Relaxed point defects in ZnNd2O4 (P42/ncm)

Each is one defect in a periodic cell, named by the atoms that it adds and removes. Nearby atoms may have rearranged, and its site needn't be the most stable one. Unless it was free, the lattice is the bulk crystal's, which may come from another functional.

One O vacancy (Nd32O63Zn16, charge +2), loosely relaxed in r2SCAN:
111
Lattice="11.1185 0 0 0 11.1185 0 0 0 12.252" pbc="T T T"
Zn 5.549 0.004 0.008
Zn 8.349 2.776 0.013
O 6.924 4.154 0.008
Zn 0.005 5.548 0.008
Zn 5.551 5.552 0.018
O 4.152 6.925 0.011
O 9.745 6.972 0.01
Zn 2.774 8.35 0.015
Zn 8.347 8.346 0.017
O 6.974 9.745 0.012
Zn 2.807 2.806 0.08
Zn 11.092 11.093 0.099
O 4.156 4.155 0.406
O 9.681 4.218 0.353
O 4.218 9.68 0.354
O 9.743 9.742 0.412
Nd 8.208 0.067 1.706
Nd 5.686 2.713 1.706
Nd 2.714 5.688 1.704
Nd 8.23 5.67 1.685
Nd 0.063 8.205 1.706
Nd 5.669 8.228 1.686
Nd 2.781 0.007 1.759
Nd 0.004 2.777 1.756
O 5.814 0.343 2.214
O 0.362 0.359 2.183
O 2.424 2.427 2.179
O 8.081 2.439 2.214
O 0.343 5.811 2.215
O 5.861 5.858 2.233
O 8.038 8.038 2.234
O 2.435 8.082 2.214
O 5.275 3.108 3.879
O 10.774 3.126 3.922
O 3.105 5.272 3.878
O 8.641 5.254 3.882
O 5.257 8.642 3.881
O 10.793 8.626 3.879
O 3.123 10.772 3.923
O 8.624 10.792 3.879
Nd 2.877 2.871 4.43
Nd 11.023 11.026 4.43
Nd 8.424 2.884 4.455
Nd 5.479 5.482 4.453
Nd 11.01 5.478 4.457
Nd 2.886 8.422 4.455
Nd 8.419 8.417 4.453
Nd 5.472 11.015 4.454
O 1.389 1.39 5.713
O 6.948 1.389 5.792
O 1.39 6.949 5.792
O 6.949 6.949 5.776
Zn 2.778 0.002 6.13
O 4.171 1.39 6.097
O 9.728 1.39 6.095
Zn 0.002 2.778 6.13
Zn 5.551 2.782 6.12
O 1.39 4.17 6.095
O 6.947 4.168 6.137
Zn 2.782 5.552 6.119
Zn 8.336 5.563 6.144
O 4.168 6.947 6.136
O 9.73 6.952 6.137
Zn 5.562 8.336 6.144
Zn 11.116 8.347 6.119
O 1.389 9.729 6.096
O 6.951 9.731 6.135
Zn 8.347 11.116 6.118
O 4.161 4.162 6.472
O 9.725 4.174 6.492
O 4.175 9.725 6.493
O 9.737 9.738 6.471
Nd 0.086 0.091 7.808
Nd 5.671 0.091 7.793
Nd 2.692 2.689 7.808
Nd 8.228 2.688 7.791
Nd 0.088 5.674 7.791
Nd 5.65 5.654 7.808
Nd 2.691 8.224 7.789
Nd 8.248 8.248 7.81
O 2.463 0.313 8.323
O 0.315 2.468 8.324
O 8.044 0.314 8.374
O 5.855 2.465 8.374
O 2.462 5.852 8.374
O 8.013 5.885 8.371
O 0.316 8.046 8.375
O 5.887 8.014 8.37
O 3.06 3.065 10.042
O 8.617 3.118 10.008
O 5.227 5.226 10.019
O 10.783 5.278 10.009
O 3.115 8.619 10.007
O 8.672 8.675 10.021
O 5.281 10.78 10.01
O 10.838 10.836 10.042
Nd 10.916 2.977 10.472
Nd 2.98 10.919 10.47
Nd 5.46 2.877 10.551
Nd 2.88 5.466 10.551
Nd 8.406 5.495 10.575
Nd 5.492 8.403 10.573
Nd 11.019 8.439 10.552
Nd 8.441 11.023 10.55
O 6.95 1.39 11.915
O 6.948 6.95 11.902
O 1.389 6.951 11.914
O 3.946 1.285 12.175
O 9.948 1.492 12.177
O 1.289 3.949 12.176
O 1.492 9.951 12.176

One O vacancy (Nd32O63Zn16, charge +1, atomic moments summing to 0.5 μB), relaxed in r2SCAN:
111
Lattice="11.1185 0 0 0 11.1185 0 0 0 12.252" pbc="T T T"
Zn 0.061 0.061 0.043
Zn 2.718 2.718 0.029
Zn 8.335 2.782 0.014
O 6.923 4.157 0.004
Zn 5.543 5.544 0.005
Zn 11.116 5.563 0.009
O 4.157 6.923 0.005
O 9.741 6.976 0.005
Zn 2.782 8.335 0.016
Zn 8.354 8.355 0.003
O 6.975 9.741 0.007
Zn 5.563 11.116 0.01
O 4.128 4.129 0.349
O 9.694 4.205 0.359
O 4.204 9.694 0.36
O 9.769 9.769 0.353
Nd 2.74 0.044 1.725
Nd 8.245 0.083 1.689
Nd 0.041 2.74 1.725
Nd 5.65 2.697 1.689
Nd 2.698 5.651 1.689
Nd 8.233 5.667 1.68
Nd 0.08 8.243 1.689
Nd 5.666 8.232 1.68
O 0.331 0.33 2.22
O 5.84 0.33 2.225
O 2.452 2.453 2.217
O 8.057 2.451 2.224
O 0.33 5.838 2.225
O 5.863 5.861 2.229
O 8.036 8.036 2.23
O 2.449 8.057 2.225
O 5.265 3.106 3.879
O 10.781 3.117 3.9
O 3.105 5.264 3.879
O 8.64 5.256 3.88
O 5.257 8.641 3.879
O 10.794 8.635 3.879
O 3.116 10.781 3.9
O 8.634 10.793 3.879
Nd 2.876 2.875 4.442
Nd 8.421 2.883 4.449
Nd 5.476 5.477 4.446
Nd 11.014 5.478 4.45
Nd 2.884 8.42 4.449
Nd 8.422 8.421 4.447
Nd 5.477 11.015 4.45
Nd 11.023 11.024 4.442
O 1.389 1.39 5.737
O 6.949 1.39 5.781
O 1.389 6.949 5.781
O 6.949 6.949 5.769
Zn 8.344 0 6.12
O 4.172 1.387 6.102
O 9.726 1.393 6.102
Zn 5.554 2.78 6.121
Zn 11.116 2.782 6.127
O 1.387 4.172 6.101
O 6.945 4.169 6.136
Zn 2.78 5.554 6.121
O 4.169 6.945 6.136
O 9.729 6.953 6.135
Zn 0 8.344 6.12
O 1.393 9.726 6.102
O 6.953 9.729 6.135
Zn 2.782 11.116 6.127
Zn 8.335 5.564 6.151
Zn 5.563 8.335 6.151
O 4.162 4.162 6.477
O 9.724 4.175 6.49
O 4.175 9.724 6.491
O 9.736 9.736 6.477
Nd 0.096 0.097 7.802
Nd 5.663 0.093 7.8
Nd 2.683 2.683 7.801
Nd 8.235 2.686 7.799
Nd 5.646 5.647 7.81
Nd 0.092 5.664 7.8
Nd 2.687 8.234 7.799
Nd 8.253 8.252 7.811
O 2.473 0.306 8.341
O 0.306 2.474 8.341
O 8.04 0.318 8.375
O 5.859 2.461 8.375
O 2.46 5.858 8.374
O 8.016 5.883 8.372
O 0.318 8.041 8.375
O 5.884 8.017 8.373
O 3.049 3.05 10.026
O 8.644 3.111 10.008
O 5.223 5.224 10.012
O 10.788 5.254 10.01
O 3.11 8.644 10.008
O 8.675 8.677 10.014
O 5.254 10.787 10.01
O 10.85 10.85 10.028
Nd 10.965 2.931 10.519
Nd 2.931 10.966 10.519
Nd 5.439 2.865 10.569
Nd 2.865 5.441 10.568
Nd 8.415 5.483 10.573
Nd 5.482 8.414 10.573
Nd 11.034 8.46 10.569
Nd 8.461 11.035 10.569
O 6.95 1.39 11.902
O 1.389 6.95 11.903
O 6.949 6.949 11.898
O 4.066 1.329 12.212
O 9.833 1.451 12.214
O 1.329 4.066 12.213
O 1.451 9.833 12.213

One Nd vacancy (Nd31O64Zn16, charge -3), loosely relaxed in r2SCAN:
111
Lattice="11.1185 0 0 0 11.1185 0 0 0 12.252" pbc="T T T"
O 4.171 1.38 0.029
O 9.719 1.393 0.004
O 1.379 4.171 0.025
Zn 11.099 5.559 0.013
Zn 8.331 8.331 0.012
O 1.392 9.719 0.006
Zn 5.559 11.099 0.017
Zn 5.569 5.569 0.132
O 4.16 4.161 0.408
O 9.71 4.168 0.39
O 4.167 9.71 0.392
O 9.728 9.729 0.387
Nd 2.664 0.088 1.652
Nd 8.251 0.108 1.682
Nd 0.086 2.668 1.652
Nd 5.634 2.658 1.707
Nd 2.656 5.633 1.706
Nd 0.11 8.25 1.682
Nd 8.197 5.645 1.758
Nd 5.645 8.198 1.76
O 5.911 5.912 2.108
O 0.311 0.315 2.194
O 5.925 0.274 2.21
O 2.409 2.412 2.164
O 0.274 5.923 2.208
O 7.992 2.494 2.272
O 2.496 7.988 2.271
O 8.036 8.035 2.281
O 5.005 2.519 3.87
O 10.918 2.96 3.887
O 2.521 5.008 3.871
O 8.813 5.149 3.871
O 5.144 8.811 3.87
O 10.895 8.754 3.868
O 2.954 10.918 3.886
O 8.757 10.891 3.869
Nd 5.394 0.069 4.441
Nd 2.736 2.739 4.392
Nd 0.072 5.398 4.441
Nd 11.101 11.096 4.427
Nd 8.54 2.848 4.474
Nd 2.843 8.542 4.473
Nd 8.498 8.495 4.481
O 6.968 1.458 5.757
Zn 5.523 2.925 5.838
Zn 2.926 5.524 5.839
O 1.459 6.97 5.76
O 1.393 1.394 5.878
Zn 8.322 5.561 5.856
O 7.113 7.113 5.923
Zn 5.56 8.321 5.853
O 9.814 6.905 5.996
O 6.905 9.813 5.996
Zn 8.334 0.021 6.069
Zn 0.022 8.335 6.082
O 9.759 1.373 6.156
O 1.373 9.76 6.158
Zn 2.788 0.021 6.326
O 4.196 1.406 6.309
Zn 0.021 2.789 6.324
O 7.042 4.114 6.267
O 1.407 4.197 6.31
O 4.115 7.041 6.269
O 9.74 4.168 6.446
O 4.167 9.74 6.445
O 9.711 9.712 6.418
O 4.155 4.154 6.584
Nd 5.718 5.716 7.577
Nd 0.04 0.041 7.829
Nd 5.691 0.058 7.796
Nd 2.733 2.734 7.816
Nd 8.21 2.677 7.806
Nd 0.061 5.689 7.797
Nd 2.678 8.211 7.806
Nd 8.246 8.251 7.806
O 8.082 0.236 8.346
O 0.235 8.081 8.345
O 2.407 0.271 8.409
O 0.268 2.408 8.409
O 8.144 5.957 8.394
O 5.953 8.147 8.395
O 5.961 2.339 8.475
O 2.34 5.962 8.477
O 5.249 5.248 9.857
O 3.107 3.104 10.042
O 8.653 3.089 10.026
O 10.784 5.245 10.025
O 3.09 8.656 10.026
O 5.243 10.789 10.025
O 10.77 10.771 10.043
O 8.666 8.665 10.052
Nd 5.489 2.928 10.561
Nd 11.002 2.906 10.565
Nd 2.928 5.486 10.562
Nd 8.402 5.491 10.568
Nd 5.491 8.406 10.569
Nd 11.007 8.407 10.569
Nd 2.905 11.003 10.564
Nd 8.406 11.007 10.571
O 1.383 1.382 11.842
O 6.954 6.955 11.831
O 6.949 1.386 11.916
O 1.386 6.949 11.914
Zn 2.78 2.78 12.21
Zn 8.327 2.795 12.225
O 6.936 4.171 12.188
O 4.17 6.936 12.187
O 9.726 6.96 12.242
Zn 2.794 8.328 12.225
O 6.959 9.726 12.241
Zn 11.109 11.11 12.199

One Zn vacancy (Nd32O64Zn15, charge -2), relaxed in r2SCAN:
111
Lattice="11.1185 0 0 0 11.1185 0 0 0 12.252" pbc="T T T"
O 4.192 1.406 0.049
O 9.731 1.388 -0.001
O 6.958 4.16 0.001
Zn 0 5.561 0.014
Zn 2.757 8.361 0
O 1.384 9.733 0
O 1.404 4.193 0.05
Zn 2.783 2.785 0.214
O 9.689 9.691 0.234
O 4.177 4.179 0.438
O 9.73 4.173 0.39
O 4.17 9.733 0.385
Nd 2.505 0.018 1.63
Nd 0.018 2.499 1.628
Nd 8.382 0.009 1.652
Nd 5.731 2.621 1.666
Nd 2.628 5.733 1.667
Nd 8.285 5.711 1.669
Nd 5.705 8.297 1.672
Nd 0.011 8.396 1.651
O 5.996 0.266 2.242
O 8.08 2.412 2.247
O 5.939 5.949 2.235
O 0.271 6 2.238
O 2.421 8.084 2.247
O 8.066 8.072 2.246
O 2.385 2.382 2.287
O 0.2 0.193 2.354
O 5.268 3.108 3.853
O 10.776 3.121 3.877
O 3.112 5.265 3.852
O 8.637 5.269 3.887
O 5.269 8.642 3.891
O 10.754 8.631 3.908
O 3.125 10.781 3.879
O 8.628 10.759 3.909
Nd 2.876 2.873 4.415
Nd 8.438 2.879 4.43
Nd 5.487 5.485 4.418
Nd 11.007 5.507 4.41
Nd 2.88 8.444 4.431
Nd 5.509 11.01 4.413
Nd 8.42 8.426 4.463
Nd 10.971 10.972 4.503
O 1.398 1.399 5.735
O 6.954 1.392 5.744
O 1.391 6.955 5.736
O 6.936 6.938 5.791
Zn 2.798 -0.001 6.048
Zn 11.117 2.799 6.043
O 4.178 1.397 6.091
O 9.718 1.401 6.125
Zn 5.564 2.781 6.092
O 1.396 4.179 6.085
O 6.947 4.171 6.126
Zn 2.78 5.565 6.083
O 4.17 6.948 6.124
O 1.4 9.719 6.125
Zn 8.32 0.002 6.208
Zn 8.337 5.554 6.16
O 9.721 6.94 6.158
Zn 0.001 8.32 6.202
Zn 5.554 8.339 6.164
O 6.939 9.723 6.165
O 4.181 4.182 6.458
O 9.726 4.165 6.508
O 4.164 9.728 6.513
O 9.72 9.72 6.515
Nd 0.147 0.147 7.748
Nd 5.611 0.11 7.841
Nd 2.692 2.698 7.786
Nd 8.24 2.681 7.822
Nd 0.11 5.61 7.835
Nd 5.633 5.632 7.832
Nd 2.675 8.238 7.819
Nd 8.244 8.243 7.834
O 2.488 0.364 8.341
O 0.359 2.49 8.342
O 7.998 0.342 8.374
O 5.849 2.481 8.363
O 2.478 5.85 8.358
O 8.011 5.852 8.397
O 0.337 7.993 8.371
O 5.852 8.008 8.398
O 10.926 10.918 9.895
O 8.705 3.04 10.006
O 3.045 3.052 10.003
O 10.852 5.124 10.007
O 5.169 5.179 10.015
O 3.032 8.698 10.003
O 8.738 8.733 9.962
O 5.117 10.849 10.012
Nd 11.11 2.735 10.599
Nd 5.408 2.833 10.581
Nd 2.821 5.413 10.578
Nd 8.498 5.388 10.584
Nd 5.385 8.491 10.583
Nd 11.102 8.613 10.62
Nd 2.722 11.106 10.598
Nd 8.621 11.1 10.623
O 6.94 6.94 11.812
O 6.946 1.388 11.861
O 1.386 6.948 11.865
O 1.428 1.429 12.016
Zn 8.333 8.335 12.038
Zn 5.557 0 12.238
Zn 5.557 5.561 12.25
O 9.714 6.928 12.2
O 6.924 9.714 12.198
Zn 8.358 2.761 12.251
O 4.157 6.963 12.251

One interstitial O atom (Nd32O65Zn16, charge -2), relaxed in r2SCAN:
113
Lattice="11.1185 0 0 0 11.1185 0 0 0 12.252" pbc="T T T"
O 4.167 1.389 0.039
O 6.942 4.194 0.033
O 1.393 9.705 0.034
Zn 0.029 0.018 0.079
Zn 8.304 2.761 0.077
Zn 5.552 5.598 0.209
Zn 2.783 8.299 0.21
O 9.684 4.186 0.295
O 9.768 9.711 0.296
O 4.188 4.142 0.463
O 4.146 9.756 0.463
Nd 8.29 5.764 1.642
Nd 0.045 8.132 1.64
Nd 2.651 0.259 1.717
Nd 5.682 2.521 1.715
Nd 2.538 5.43 1.716
Nd 5.796 8.468 1.717
Nd 11.018 2.81 1.77
Nd 8.435 11.088 1.77
O 0.21 0.448 2.213
O 8.123 2.331 2.213
O 0.152 5.758 2.233
O 5.984 6.127 2.173
O 2.35 7.77 2.173
O 8.182 8.138 2.232
O 2.084 3.045 2.31
O 6.251 10.852 2.309
O 4.167 1.389 3.059
O 5.832 3.467 3.806
O 2.5 10.429 3.806
O 3.226 5.333 3.905
O 8.538 5.399 3.892
O 10.916 8.498 3.891
O 5.107 8.563 3.904
O 10.552 3.203 3.951
O 8.9 10.695 3.95
Nd 5.59 5.646 4.349
Nd 2.744 8.249 4.349
Nd 3.031 2.898 4.403
Nd 8.208 3.014 4.403
Nd 0.124 10.884 4.404
Nd 5.304 10.999 4.402
Nd 10.908 5.51 4.482
Nd 8.544 8.387 4.482
O 1.414 1.41 5.662
O 6.919 1.368 5.661
O 1.371 6.907 5.821
O 6.963 6.99 5.821
Zn 8.375 0.005 5.917
Zn 11.076 2.774 5.918
Zn 2.796 5.526 6.025
Zn 5.536 8.37 6.022
O 4.166 1.389 6.08
O 1.363 4.165 6.09
O 6.969 9.732 6.089
Zn 2.75 0.006 6.236
Zn 5.582 2.773 6.238
O 4.167 6.948 6.218
O 9.726 6.948 6.155
O 9.726 1.389 6.286
O 6.956 4.182 6.344
Zn 8.326 5.588 6.346
Zn 0.008 8.309 6.345
O 1.378 9.715 6.343
O 4.166 4.137 6.435
O 4.168 9.761 6.433
O 9.715 4.182 6.522
O 9.737 9.715 6.521
Nd 5.653 0.034 7.817
Nd 0.078 0.162 7.793
Nd 8.255 2.615 7.793
Nd 2.679 2.744 7.817
Nd 0.136 5.556 7.83
Nd 5.61 5.695 7.773
Nd 2.725 8.204 7.773
Nd 8.198 8.342 7.83
O 2.483 0.417 8.34
O 5.85 2.362 8.342
O 7.965 0.238 8.408
O 0.368 2.537 8.408
O 2.508 5.773 8.384
O 7.964 6.001 8.388
O 0.37 7.898 8.388
O 5.826 8.127 8.384
O 3.194 3.075 10.032
O 8.548 3.052 9.99
O 5.315 5.189 9.964
O 10.677 5.192 9.984
O 3.018 8.709 9.964
O 8.777 8.706 9.984
O 5.139 10.822 10.032
O 10.905 10.845 9.991
Nd 8.332 5.423 10.541
Nd 0.004 8.474 10.541
Nd 10.984 2.835 10.599
Nd 5.521 2.878 10.556
Nd 2.941 5.479 10.582
Nd 5.392 8.418 10.581
Nd 2.813 11.019 10.555
Nd 8.469 11.062 10.598
O 1.419 1.389 11.935
O 6.914 1.389 11.934
O 1.374 6.938 11.853
O 6.96 6.959 11.853
O 1.373 4.179 12.03
Zn 11.086 5.55 12.025
Zn 8.366 8.348 12.025
O 6.96 9.717 12.028
O 9.726 1.389 12.146
Zn 2.783 2.806 12.139
O 4.167 6.948 12.089
Zn 5.551 11.091 12.14
O 9.726 6.949 12.219

One interstitial Zn atom (Nd32O64Zn17, charge +2), loosely relaxed in r2SCAN:
113
Lattice="11.1185 0 0 0 11.1185 0 0 0 12.252" pbc="T T T"
O 4.233 1.424 0.032
O 1.424 4.233 0.029
O 4.153 6.959 0.049
O 6.959 4.153 0.05
O 9.736 9.735 0.185
Zn 5.576 5.576 0.34
O 9.753 4.176 0.379
O 4.176 9.752 0.379
O 4.169 4.17 0.611
Nd 6.03 2.406 1.594
Nd 2.407 6.029 1.594
Nd 2.617 0.022 1.675
Nd 0.022 2.616 1.675
Nd 8.395 5.747 1.699
Nd 5.745 8.393 1.698
Nd 11.068 8.429 1.718
Nd 8.431 11.068 1.717
O 6.079 0.138 2.249
O 0.188 0.187 2.207
O 8.266 2.308 2.249
O 0.14 6.077 2.249
O 8.215 8.216 2.237
O 2.309 8.265 2.249
O 2.337 2.337 2.341
O 6.037 6.035 2.316
Zn 3.72 3.719 2.39
O 5.076 3.017 3.637
O 3.016 5.075 3.636
O 10.922 3.018 3.925
O 8.733 5.161 3.876
O 5.161 8.731 3.876
O 3.017 10.919 3.926
O 10.833 8.737 3.968
O 8.738 10.831 3.968
Nd 5.445 5.45 4.429
Nd 11.051 5.435 4.437
Nd 5.433 11.049 4.437
Nd 8.546 2.797 4.471
Nd 2.798 8.543 4.471
Nd 8.495 8.494 4.487
Nd 11.041 11.04 4.476
Nd 2.658 2.66 4.653
O 6.919 1.4 5.716
O 1.401 6.918 5.718
O 6.949 6.949 5.691
O 1.323 1.323 5.964
O 6.906 4.165 5.996
Zn 8.331 5.543 6.004
O 4.164 6.906 5.997
Zn 5.543 8.33 6.009
O 9.735 6.926 6.144
O 6.926 9.735 6.145
Zn 8.321 0.006 6.183
O 4.142 1.384 6.159
O 9.705 1.402 6.212
Zn 5.546 2.763 6.159
O 1.384 4.142 6.16
Zn 2.762 5.547 6.171
Zn 0.007 8.32 6.183
O 1.403 9.705 6.213
Zn 11.093 2.783 6.332
Zn 2.783 11.092 6.33
O 4.123 4.123 6.377
O 9.7 4.168 6.503
O 4.168 9.7 6.504
O 9.714 9.714 6.557
Nd 0.073 0.075 7.811
Nd 5.637 0.082 7.809
Nd 8.194 2.741 7.813
Nd 0.078 5.639 7.809
Nd 5.628 5.629 7.784
Nd 2.743 8.192 7.815
Nd 8.182 8.178 7.762
Nd 2.731 2.727 7.91
O 5.814 2.538 8.347
O 2.536 5.812 8.348
O 7.945 5.808 8.326
O 5.811 7.945 8.326
O 2.527 0.364 8.42
O 7.959 0.387 8.357
O 0.366 2.528 8.421
O 0.387 7.961 8.358
O 8.601 3.156 10.012
O 5.277 5.273 10.032
O 10.75 5.277 10.008
O 3.155 8.605 10.013
O 8.57 8.573 9.957
O 5.28 10.75 10.008
O 10.771 10.77 9.968
O 3.173 3.172 10.095
Nd 8.342 5.521 10.549
Nd 5.519 8.339 10.548
Nd 11 8.401 10.54
Nd 8.403 11.002 10.54
Nd 5.532 2.942 10.567
Nd 11.021 2.923 10.585
Nd 2.947 5.532 10.566
Nd 2.925 11.022 10.585
O 6.991 1.381 11.84
O 1.382 6.99 11.838
O 1.418 1.417 11.877
Zn 0.013 0.012 12.024
O 6.932 6.931 11.963
O 9.759 1.393 12.148
Zn 2.796 2.795 12.13
Zn 8.408 2.801 12.108
Zn 11.083 5.572 12.111
Zn 8.333 8.333 12.126
Zn 2.801 8.408 12.108
O 1.393 9.758 12.148
Zn 5.572 11.083 12.112
O 9.719 6.967 12.189
O 6.967 9.718 12.188

O in place of one Nd atom (Nd31O65Zn16, charge -3), relaxed in r2SCAN:
112
Lattice="11.1185 0 0 0 11.1185 0 0 0 12.252" pbc="T T T"
O 4.178 1.388 0
O 1.385 4.179 0.001
Zn 11.107 5.565 0.005
Zn 8.34 8.342 0.049
Zn 5.563 11.109 0.005
Zn 5.562 5.563 0.056
O 4.159 4.161 0.383
O 9.715 4.175 0.373
O 4.173 9.717 0.376
O 9.735 9.738 0.398
Nd 2.681 0.123 1.622
Nd 0.121 2.684 1.62
Nd 8.242 0.129 1.651
Nd 5.615 2.686 1.681
Nd 2.681 5.614 1.68
Nd 8.165 5.626 1.737
Nd 0.126 8.245 1.653
Nd 5.628 8.166 1.737
O 2.442 2.444 2.143
O 5.878 5.877 2.09
O 0.344 0.347 2.167
O 5.919 0.287 2.19
O 7.992 2.511 2.239
O 0.282 5.921 2.19
O 2.509 7.992 2.239
O 8.015 8.012 2.261
O 10.914 8.769 3.821
O 8.768 10.92 3.821
O 5.023 2.525 3.866
O 10.943 2.978 3.865
O 2.523 5.028 3.867
O 8.796 5.139 3.855
O 5.138 8.796 3.853
O 2.976 10.945 3.869
Nd 5.405 0.066 4.414
Nd 2.762 2.767 4.364
Nd 8.576 2.848 4.426
Nd 0.065 5.406 4.415
Nd 8.491 8.494 4.44
Nd 2.846 8.576 4.426
Nd 11.114 11.115 4.398
O 7.022 1.461 5.696
O 1.458 7.024 5.697
O 1.426 1.429 5.84
Zn 5.624 2.855 5.826
Zn 2.852 5.626 5.83
Zn 8.314 5.556 5.831
Zn 5.555 8.317 5.83
O 9.818 6.914 5.917
O 7.142 7.144 5.911
O 6.912 9.821 5.916
Zn 8.35 0.023 5.981
Zn 0.021 8.353 5.981
O 9.788 1.371 6.104
O 1.37 9.791 6.102
O 4.16 4.162 6.215
Zn 2.803 0.036 6.273
Zn 0.033 2.804 6.285
O 9.721 9.724 6.29
O 4.244 1.412 6.383
O 7.037 4.124 6.379
O 1.411 4.244 6.384
O 9.75 4.175 6.398
O 4.121 7.04 6.378
O 4.173 9.752 6.396
Nd 5.865 5.867 7.63
O 4.226 4.229 7.71
Nd 2.61 2.608 7.816
Nd 8.294 2.628 7.795
Nd 11.084 5.752 7.8
Nd 2.625 8.301 7.796
Nd 8.346 8.351 7.812
Nd 5.749 11.082 7.802
Nd 11.095 11.092 7.823
O 8.217 0.089 8.291
O 0.085 8.22 8.291
O 2.348 0.184 8.392
O 0.186 2.345 8.392
O 8.274 6.057 8.391
O 6.052 8.276 8.391
O 6.171 2.14 8.55
O 2.139 6.177 8.548
O 5.342 5.349 9.933
O 3.093 3.097 10.026
O 8.668 3.124 10.008
O 10.765 5.24 10.023
O 3.124 8.665 10.009
O 5.237 10.765 10.024
O 8.676 8.676 10.083
O 10.762 10.765 10.059
Nd 5.517 2.934 10.5
Nd 2.93 5.521 10.498
Nd 10.988 2.912 10.556
Nd 8.408 5.517 10.571
Nd 5.516 8.41 10.571
Nd 11.008 8.411 10.562
Nd 2.908 10.984 10.557
Nd 8.407 11.005 10.562
O 1.387 1.387 11.835
O 6.94 1.406 11.888
O 1.406 6.94 11.889
O 6.967 6.968 11.882
Zn 2.791 2.793 12.124
O 9.722 1.404 12.23
Zn 8.328 2.801 12.225
O 6.939 4.167 12.184
O 4.166 6.941 12.188
O 9.736 6.965 12.228
Zn 2.799 8.329 12.234
O 1.401 9.722 12.231
O 6.962 9.737 12.231
Zn 11.114 11.115 12.193

Nd in place of one O atom (Nd33O63Zn16, charge +1), loosely relaxed in r2SCAN:
112
Lattice="11.1185 0 0 0 11.1185 0 0 0 12.252" pbc="T T T"
Zn 0.044 5.514 0.065
O 9.732 6.943 0.13
Zn 8.303 8.372 0.066
O 7.075 4.292 0.155
O 1.261 9.594 0.158
O 9.77 4.138 0.263
O 4.18 6.969 0.251
O 4.019 9.812 0.347
O 9.69 9.752 0.272
Zn 5.456 0.064 0.408
Zn 2.913 2.706 0.422
O 4.307 4.136 0.374
Zn 5.591 5.638 0.397
Zn 2.754 8.271 0.402
Nd 2.48 0.108 1.607
Nd 5.851 2.686 1.61
Nd 2.619 5.563 1.724
Nd 8.352 5.658 1.712
Nd 11.108 8.229 1.713
Nd 5.727 8.331 1.725
Nd 8.462 0.038 1.776
Nd 10.996 2.745 1.779
O 0.058 0.4 2.132
O 8.274 2.381 2.128
O 6.143 0.248 2.29
O 2.184 2.541 2.301
O 0.189 5.716 2.277
O 6.013 5.987 2.35
O 8.146 8.168 2.277
O 2.332 7.911 2.351
O 5.398 2.921 3.827
O 3.247 5.076 3.844
O 5.096 8.818 3.844
O 2.954 10.98 3.821
O 8.535 5.067 3.909
O 10.917 8.829 3.906
O 10.671 2.928 3.977
O 8.775 10.968 3.975
Nd 11.103 0.018 4.445
Nd 5.404 0.053 4.445
Nd 2.938 2.724 4.45
Nd 8.342 2.758 4.441
Nd 5.558 5.261 4.439
Nd 2.783 8.639 4.44
Nd 10.952 5.391 4.497
Nd 8.502 8.503 4.497
O 6.923 6.922 5.657
O 1.416 6.973 5.651
Zn 2.794 5.534 5.825
Zn 5.542 8.359 5.832
O 1.395 1.396 5.898
O 6.944 1.382 5.902
O 1.378 4.163 5.921
O 9.728 6.947 5.93
O 6.956 9.733 5.92
O 4.172 1.383 6.111
Zn 11.097 2.78 6.071
Zn 8.322 5.554 6.107
O 4.17 6.944 6.128
Zn 0.016 8.34 6.102
Zn 8.356 11.113 6.076
O 9.728 1.387 6.273
O 6.938 4.128 6.341
O 1.397 9.769 6.335
O 9.684 4.144 6.437
O 9.769 9.748 6.436
Zn 2.795 0.059 6.54
Zn 5.541 2.717 6.541
O 4.202 4.19 6.456
O 4.131 9.699 6.458
Nd 5.736 5.91 7.668
Nd 2.602 7.975 7.664
Nd 0.039 0.162 7.815
Nd 8.296 2.614 7.816
Nd 2.586 2.988 7.773
Nd 11.081 5.543 7.848
Nd 8.376 8.344 7.847
Nd 5.747 10.908 7.772
O 2.269 5.65 8.266
O 8.175 6.019 8.297
O 0.169 7.872 8.294
O 6.069 8.238 8.264
O 8.123 0.067 8.405
O 0.213 2.71 8.409
O 2.433 0.604 8.547
O 5.894 2.17 8.55
O 3.419 3.451 9.816
O 4.914 10.434 9.808
O 5.239 5.848 9.898
O 3.089 8.041 9.896
O 8.501 3.309 9.993
O 10.941 10.575 9.99
O 10.841 5.399 10.101
O 8.621 8.491 10.1
Nd 5.96 3.622 10.37
Nd 2.367 10.267 10.37
Nd 4.16 1.38 10.46
Nd 2.899 5.635 10.516
Nd 5.435 8.255 10.512
Nd 11.108 2.97 10.647
Nd 8.479 5.713 10.552
Nd 10.98 8.169 10.55
Nd 8.361 10.908 10.638
O 1.676 1.245 11.683
O 6.627 1.524 11.69
O 9.718 1.382 11.94
O 1.405 6.902 12.048
O 6.943 6.986 12.038
Zn -0.001 0.001 12.082
Zn 8.336 2.772 12.077
O 1.485 4.084 12.227
O 6.861 9.798 12.224
